Relaxed point defects in AlPO4 (P2/c)

Each is one defect in a periodic cell, named by the atoms that it adds and removes. Nearby atoms may have rearranged, and its site needn't be the most stable one. Unless it was free, the lattice is the bulk crystal's, which may come from another functional.

One interstitial Ni atom (Al12NiO48P12), loosely relaxed in r2SCAN:
73
Lattice="0 9.7446 0 0.0296 4.8723 -8.7395 -10.8801 0 0.0121" pbc="T T T"
P -9.093 8.448 -8.606
Al -3.63 8.542 -8.596
P -9.003 13.357 -8.611
Al -3.612 13.353 -8.57
O -8.705 6.977 -8.547
O -3.009 10.169 -8.526
O -8.597 11.899 -8.484
Ni -4.525 5.845 -8.236
O -0.695 6.027 -7.79
O -0.7 10.848 -7.819
O -6.155 6.423 -7.601
O -6.018 11.063 -7.601
O -9.565 4.084 -7.275
O -9.664 8.868 -7.258
O -4.206 12.715 -7.056
O -4.386 8.256 -7.033
Al -10.823 5.048 -6.555
Al 0.019 9.914 -6.554
P -5.44 7.277 -6.494
P -5.407 11.942 -6.519
O -6.47 12.925 -6.022
O -1.194 4.047 -5.88
O -6.567 8.121 -5.923
O -1.243 8.983 -5.798
O -4.89 6.349 -5.417
O -4.916 11.052 -5.382
O -10.105 6.044 -5.332
O -10.075 10.897 -5.344
O -2.238 11.892 -4.666
P -1.805 3.602 -4.555
O -7.807 5.361 -4.615
O -2.223 7.048 -4.609
O -7.771 10.231 -4.6
Al -7.202 3.73 -4.54
P -1.804 8.504 -4.466
Al -7.245 8.588 -4.413
P -9.015 11.051 -4.261
O -8.615 2.77 -4.158
O -3.043 4.443 -4.233
Al -3.626 6.076 -4.25
P -9.055 6.165 -4.233
Al -3.638 10.948 -4.209
O -8.664 7.628 -4.07
O -3.037 9.322 -4.068
O -0.767 3.73 -3.447
O -0.735 8.613 -3.386
O -5.978 3.581 -3.314
O -6.039 8.341 -3.189
O -9.632 5.666 -2.916
O -9.564 10.578 -2.921
O -4.317 1.792 -2.717
O -4.345 6.525 -2.744
P -5.438 2.692 -2.2
Al -0.014 4.699 -2.22
P -5.453 7.386 -2.153
Al -10.798 9.591 -2.204
O -6.592 1.825 -1.686
O -6.562 6.478 -1.628
O -1.054 0.972 -1.523
O -1.253 5.683 -1.505
O -4.884 3.597 -1.102
O -10.167 3.748 -0.959
O -4.867 8.218 -1.032
O -10.097 8.62 -0.954
O -7.796 9.309 -0.254
Al -7.282 1.226 -0.208
P -1.694 1.325 -0.2
O -2.203 2.753 -0.236
O -7.868 4.392 -0.187
P -1.804 6.119 -0.151
O -2.203 7.58 -0.247
Al -7.25 6.014 -0.102
O -2.903 0.364 0.004

One interstitial Ni atom (Al12NiO48P12, charge -2), loosely relaxed in r2SCAN:
73
Lattice="0 9.7446 0 0.0296 4.8723 -8.7395 -10.8801 0 0.0121" pbc="T T T"
P -8.99 8.522 -8.69
O -2.99 5.336 -8.642
Al -7.09 6.054 -8.561
Al -3.566 13.445 -8.636
O -7.819 14.222 -8.613
O -8.505 7.1 -8.479
P -9.091 13.398 -8.506
O -8.674 11.935 -8.333
O -0.823 6.205 -7.811
O -0.867 10.918 -7.777
O -4.705 8.232 -7.744
O -5.903 11.086 -7.708
O -9.666 9.011 -7.418
O -5.961 6.088 -7.276
O -9.964 13.814 -7.337
O -4.127 12.774 -7.138
Al -0.179 5.182 -6.557
P -5.165 7.251 -6.598
Al 0.004 9.961 -6.618
P -5.293 11.933 -6.59
O -6.373 12.833 -6.062
O -6.29 8.114 -5.935
O -1.168 8.93 -5.867
O -1.437 4.237 -5.803
Ni -3.449 6.913 -5.606
O -4.711 10.984 -5.54
O -10.319 6.263 -5.416
O -10.124 10.909 -5.385
O -8.172 5.148 -5.226
O -7.84 10.177 -4.726
Al -7.035 3.85 -4.585
O -2.22 11.936 -4.648
P -1.901 3.672 -4.457
P -9.079 6.116 -4.523
O -1.934 6.973 -4.52
P -1.597 8.444 -4.471
Al -7.152 8.581 -4.545
O -8.598 2.822 -4.394
P -8.994 11.121 -4.368
O -8.497 7.505 -4.302
Al -3.53 10.842 -4.268
O -5.964 5.099 -4.064
Al -4.39 5.649 -4.009
O -2.808 9.289 -4.044
O -3.129 4.376 -3.913
O -0.752 3.77 -3.457
O -0.464 8.673 -3.474
O -6.329 2.648 -3.403
O -6.07 8.566 -3.173
O -9.498 5.6 -3.133
O -9.523 10.741 -2.97
O -4.25 11.198 -2.736
O -4.374 6.759 -2.601
P -5.416 2.336 -2.268
Al -10.741 4.722 -2.313
Al -10.691 9.687 -2.235
P -5.508 7.64 -2.1
O -4.801 3.61 -1.665
O -6.671 6.806 -1.563
O -1.109 0.837 -1.497
O -0.944 5.816 -1.507
O -6.198 1.56 -1.223
O -10.015 3.687 -1.108
O -9.918 8.671 -1.059
O -4.943 8.506 -0.977
O -2.299 2.759 -0.493
O -2.181 7.663 -0.403
Al -3.726 3.77 -0.306
O -7.82 4.536 -0.281
P -1.757 6.203 -0.285
P -1.82 1.339 -0.248
O -3.019 5.355 -0.172
Al -7.265 6.166 -0.075

One interstitial Ni atom (Al12NiO48P12, charge -4), loosely relaxed in r2SCAN:
73
Lattice="0 9.7446 0 0.0296 4.8723 -8.7395 -10.8801 0 0.0121" pbc="T T T"
P -1.836 5.951 -8.676
O -8.073 12.17 -8.698
P -8.8 13.485 -8.71
Al -3.833 13.373 -8.617
O -3.195 5.258 -8.482
O -8.949 7.26 -8.101
P -9.751 8.605 -7.99
O -0.626 11.156 -8.009
O -8.803 9.822 -7.744
O -5.991 10.876 -7.635
O -0.944 5.732 -7.451
O -6.16 6.51 -7.509
O -9.675 13.58 -7.416
O -4.298 8.201 -7.312
O -4.482 12.837 -7.12
P -5.335 7.356 -6.576
P -5.508 11.827 -6.573
Al -10.853 4.641 -6.472
Ni -0.407 8.26 -6.482
Al -0.728 10.455 -6.371
O -2.349 10.827 -6.052
O -6.673 12.682 -6.039
O -6.232 8.308 -5.787
O -1.172 3.687 -5.64
O -4.595 6.415 -5.619
O -4.9 11.053 -5.434
O -9.993 5.567 -5.289
O -10.28 11.107 -5.326
P -1.563 8.247 -4.658
O -7.608 5.193 -4.559
Al -3.335 10.707 -4.597
Al -7.138 3.506 -4.477
O -8.641 7.44 -4.487
Al -7.312 8.565 -4.469
O -8.083 10.121 -4.51
O -1.968 6.744 -4.426
P -8.911 5.961 -4.304
Al -3.556 6.09 -4.255
O -2.909 8.98 -4.283
P -1.795 3.557 -4.232
O -3.074 4.408 -4.182
P -9.246 11.086 -4.225
O -8.654 2.741 -4.079
O -2.169 2.166 -3.818
O -5.861 3.179 -3.382
O -0.632 8.576 -3.432
O -0.72 4.016 -3.265
O -6.414 8.146 -3.064
O -4.376 10.909 -3.004
O -9.392 5.68 -2.886
O -4.462 6.575 -2.865
O -9.875 10.747 -2.882
P -5.241 2.216 -2.341
Al -10.743 4.923 -2.077
P -5.641 7.223 -2.121
Al -10.86 9.507 -2.148
O -1.054 6.127 -1.667
O -6.351 1.532 -1.561
O -6.51 6.133 -1.575
O -4.355 3.111 -1.456
O -1.184 10.298 -1.179
O -5.057 8.15 -1.057
O -9.858 8.552 -1.138
O -10.286 3.959 -0.752
O -7.014 3.79 -0.41
P -1.742 6.303 -0.322
O -2.412 7.665 -0.329
O -2.827 5.226 -0.185
O -7.973 0.101 -0.113
Al -7.346 2.068 -0.109
O -2.096 2.569 -0.051
Al -3.498 3.625 -0.064
Al -7.343 5.473 -0.008

One interstitial Ni atom (Al12NiO48P12, charge -1, atomic moments summing to 0.8 μB), loosely relaxed in r2SCAN:
73
Lattice="0 9.7446 0 0.0296 4.8723 -8.7395 -10.8801 0 0.0121" pbc="T T T"
Al -7.36 5.983 -8.703
P -9.096 13.258 -8.682
Al -3.38 8.614 -8.576
O -3.001 10.321 -8.508
O -8.627 11.825 -8.485
Al -3.606 13.543 -8.542
O -0.668 6.087 -7.916
O -0.673 10.918 -7.809
Ni -4.257 6.311 -7.674
O -6.023 11.165 -7.561
O -9.66 8.842 -7.417
O -9.712 13.754 -7.381
O -3.552 7.922 -7.05
O -4.293 12.909 -7.063
O -7.13 5.931 -6.958
Al 0.003 5.077 -6.662
Al -10.836 9.853 -6.624
P -5.401 12.032 -6.476
P -5.822 6.627 -6.43
O -6.295 8.068 -6.044
O -1.3 4.167 -5.926
O -1.188 8.904 -5.87
O -6.476 12.915 -5.854
O -10.045 6.009 -5.456
O -10.012 10.786 -5.421
O -4.799 11.124 -5.417
O -5.365 6.005 -5.046
O -2.354 7.016 -4.676
O -7.68 10.182 -4.707
P -1.857 3.717 -4.573
P -1.839 8.443 -4.574
Al -7.078 8.549 -4.583
O -2.2 11.978 -4.631
Al -7.231 3.643 -4.358
O -7.94 5.211 -4.325
Al -3.797 6.096 -4.266
P -9.085 6.203 -4.287
O -8.536 7.618 -4.318
P -8.968 10.911 -4.322
O -3.139 4.473 -4.231
O -2.989 9.36 -4.155
Al -3.579 10.986 -4.195
O -8.644 2.634 -4.122
O -0.797 3.939 -3.504
O -0.765 8.478 -3.484
O -6.02 8.427 -3.199
O -6.141 3.365 -3.038
O -9.843 6.032 -2.98
O -9.517 10.338 -3.023
O -4.288 1.729 -2.68
O -4.259 6.698 -2.686
Al -0.085 4.929 -2.274
Al -10.805 9.425 -2.307
P -5.403 7.535 -2.128
P -5.355 2.588 -1.989
O -6.481 6.605 -1.571
O -1.039 10.573 -1.63
O -1.298 5.878 -1.489
O -6.288 1.658 -1.214
O -4.685 3.596 -1.067
O -10.094 3.97 -1.129
O -10.172 8.423 -1.048
O -4.844 8.427 -1.027
O -2.02 2.835 -0.578
P -1.642 1.384 -0.357
O -7.928 9.24 -0.36
O -7.786 4.415 -0.242
O -8.792 2.153 -0.132
Al -7.201 6.047 -0.094
P -1.799 6.272 -0.107
O -2.184 7.744 -0.116
O -2.939 0.561 -0.046
P -9.092 3.634 -0.042

One interstitial Ni atom (Al12NiO48P12, charge +1, atomic moments summing to 1 μB), relaxed in r2SCAN:
73
Lattice="0 9.7446 0 0.0296 4.8723 -8.7395 -10.8801 0 0.0121" pbc="T T T"
Al -3.587 13.386 -8.667
Al -3.68 8.617 -8.559
P -8.988 13.521 -8.594
O -3.019 5.277 -8.522
P -9.053 8.49 -8.541
O -3.031 10.218 -8.47
O -8.448 7.064 -8.368
O -8.6 12.075 -8.347
O -5.811 6.216 -7.829
O -0.72 10.891 -7.77
O -0.773 6.064 -7.742
O -6.008 11.101 -7.649
O -9.402 4.464 -7.246
O -9.677 8.878 -7.213
O -4.292 12.866 -7.163
O -4.465 8.165 -7.046
Ni -8.165 6.119 -6.598
P -5.409 7.054 -6.613
P -5.405 12.006 -6.579
Al -0.028 5.109 -6.517
Al -0.027 9.923 -6.512
O -6.735 7.66 -6.031
O -6.504 12.93 -6.039
O -1.139 3.948 -5.883
O -1.264 8.96 -5.766
O -4.79 6.17 -5.552
O -4.853 11.123 -5.469
O -10.111 10.899 -5.308
O -10.327 6.018 -5.116
O -7.981 5.259 -4.743
O -7.848 10.065 -4.659
O -2.193 11.83 -4.669
O -2.257 7.033 -4.588
P -1.753 3.533 -4.546
Al -7.22 3.663 -4.536
Al -7.279 8.437 -4.508
P -1.841 8.486 -4.436
Al -3.619 6.006 -4.254
O -2.975 4.395 -4.218
P -9.033 10.947 -4.235
Al -3.633 10.946 -4.239
O -8.544 2.636 -4.092
P -9.168 6.083 -4.122
O -3.078 9.309 -4.06
O -8.672 7.51 -3.97
O -0.716 3.648 -3.434
O -5.986 8.308 -3.365
O -5.964 3.696 -3.331
O -0.783 8.597 -3.341
O -9.6 10.489 -2.896
O -4.301 1.873 -2.778
O -9.571 5.509 -2.783
O -4.388 6.481 -2.766
P -5.412 2.768 -2.249
P -5.444 7.441 -2.227
Al -0.028 9.61 -2.15
Al -0.012 4.548 -2.137
O -6.563 1.87 -1.78
O -6.603 6.641 -1.626
O -1.235 0.909 -1.448
O -1.221 5.577 -1.432
O -4.83 8.357 -1.174
O -4.891 3.607 -1.094
O -10.125 3.558 -0.904
O -10.188 8.717 -0.814
O -7.796 9.385 -0.41
Al -7.119 1.234 -0.29
O -2.197 7.576 -0.329
O -2.333 2.737 -0.181
O -7.938 4.545 -0.182
P -1.853 1.298 -0.109
P -1.801 6.121 -0.129
Al -7.296 6.161 -0.104

One interstitial Ni atom (Al12NiO48P12, charge +3, atomic moments summing to 1.1 μB), loosely relaxed in r2SCAN:
73
Lattice="0 9.7446 0 0.0296 4.8723 -8.7395 -10.8801 0 0.0121" pbc="T T T"
P -8.949 13.484 -8.693
P -9.035 8.498 -8.575
Al -3.653 8.633 -8.591
Al -3.599 13.376 -8.594
O -3.098 5.293 -8.458
O -8.533 12.051 -8.452
O -8.495 7.032 -8.398
O -2.976 10.208 -8.322
O -0.783 5.974 -7.766
O -0.648 10.942 -7.742
O -5.97 11.054 -7.668
O -6.267 6.018 -7.531
O -9.28 4.454 -7.317
O -4.691 8.012 -7.307
O -9.632 8.895 -7.24
O -4.319 12.851 -7.097
Al -10.81 5.082 -6.577
Ni -8.131 6.112 -6.615
P -5.547 7.034 -6.564
P -5.429 11.949 -6.563
Al -10.849 9.929 -6.495
O -6.566 12.848 -6.051
O -6.806 7.72 -5.93
O -1.208 8.935 -5.791
O -0.873 3.999 -5.677
O -9.903 6.242 -5.52
O -4.799 6.246 -5.531
O -4.9 11.056 -5.451
O -10.1 10.89 -5.264
O -2.209 11.829 -4.864
O -7.87 5.276 -4.712
O -2.181 7.008 -4.607
P -1.747 3.491 -4.532
Al -7.206 3.619 -4.524
P -1.796 8.477 -4.46
O -7.857 10.107 -4.499
Al -7.263 8.499 -4.369
O -2.968 4.391 -4.339
Al -3.582 6.008 -4.287
Al -3.6 10.925 -4.294
P -9.096 6.114 -4.178
P -9.065 10.987 -4.155
O -3.042 9.285 -4.106
O -8.588 2.686 -4.035
O -8.602 7.488 -3.806
O -5.907 3.656 -3.391
O -0.733 8.593 -3.371
O -5.912 8.334 -3.315
O -0.93 3.463 -3.247
O -9.845 5.441 -3.086
O -4.178 1.902 -2.817
O -4.295 6.505 -2.775
O -9.675 10.571 -2.822
P -5.262 2.827 -2.291
P -5.38 7.42 -2.212
Al -0.109 4.501 -2.14
Al -0.074 9.608 -2.12
O -6.353 1.945 -1.668
O -6.527 6.563 -1.671
O -1.349 0.836 -1.44
O -1.233 5.579 -1.365
O -4.7 3.778 -1.256
O -4.817 8.301 -1.108
O -10.091 3.602 -0.944
O -10.216 8.677 -0.82
O -7.81 9.383 -0.576
Al -7.155 1.224 -0.38
O -7.869 4.485 -0.212
O -2.195 7.584 -0.246
P -1.902 1.264 -0.087
O -2.314 2.722 -0.124
Al -7.234 6.105 -0.141
P -1.783 6.132 -0.051

One interstitial Ni atom (Al12NiO48P12, charge -3, atomic moments summing to 0.5 μB), loosely relaxed in r2SCAN:
73
Lattice="0 9.7446 0 0.0296 4.8723 -8.7395 -10.8801 0 0.0121" pbc="T T T"
O -3.452 5.331 -8.717
Al -3.708 8.6 -8.679
P -8.889 8.926 -8.654
O -3.235 10.256 -8.72
O -2.395 12.585 -8.67
Al -4.1 13.41 -8.654
O -5.932 13.497 -8.672
Ni -9.023 5.698 -8.643
P -9.459 13.473 -8.531
O -8.449 12.324 -8.291
O -5.982 6.425 -7.809
O -1.015 10.717 -7.727
O -1.353 5.886 -7.519
O -5.908 11.109 -7.432
O -9.508 9.189 -7.257
O -10.445 13.164 -7.336
O -4.344 8.219 -7.117
O -4.193 12.891 -6.893
Al -0.013 5.015 -6.774
P -5.411 7.211 -6.685
Al -0.012 9.933 -6.566
P -5.348 12.054 -6.377
O -6.524 8 -6.006
O -9.811 6.017 -5.76
O -1.084 8.767 -5.802
O -6.484 12.931 -5.834
O -4.717 6.229 -5.75
O -0.941 4.296 -5.411
O -4.824 11.155 -5.257
O -10.229 10.854 -5.239
O -2.047 11.905 -4.618
Al -3.614 5.967 -4.461
O -2.216 6.999 -4.501
P -1.751 8.453 -4.467
Al -7.247 8.564 -4.549
O -7.907 10.174 -4.534
Al -7.298 3.601 -4.369
O -7.847 5.248 -4.406
P -9.098 6.14 -4.43
P -1.738 3.636 -4.339
O -2.993 9.327 -4.279
O -3.099 4.338 -4.219
O -8.641 7.577 -4.223
P -9.167 10.975 -4.165
Al -3.476 10.983 -4.199
O -8.758 2.696 -4.072
O -5.966 8.366 -3.4
O -10.034 5.788 -3.299
O -0.784 8.666 -3.335
O -6.138 3.214 -3.167
O -4.677 6.201 -3.148
O -1 3.723 -3.003
O -9.732 10.523 -2.833
O -4.089 1.821 -2.697
P -5.346 7.356 -2.423
Al -0.151 5 -2.151
P -5.396 2.39 -2.127
Al -0.009 9.509 -1.975
O -6.251 1.237 -1.665
O -6.472 6.698 -1.652
O -4.248 8.042 -1.651
O -1.383 6.008 -1.452
O -1.36 10.415 -1.299
O -10.237 8.128 -1.116
O -5.012 3.382 -1.041
O -10.044 4.367 -0.917
O -2.391 2.679 -0.284
Al -6.811 0.39 -0.156
P -2.14 1.177 -0.088
O -8.53 2.618 -0.053
O -7.745 4.982 -0.141
P -2.013 6.279 -0.081
Al -7.029 6.674 -0.003
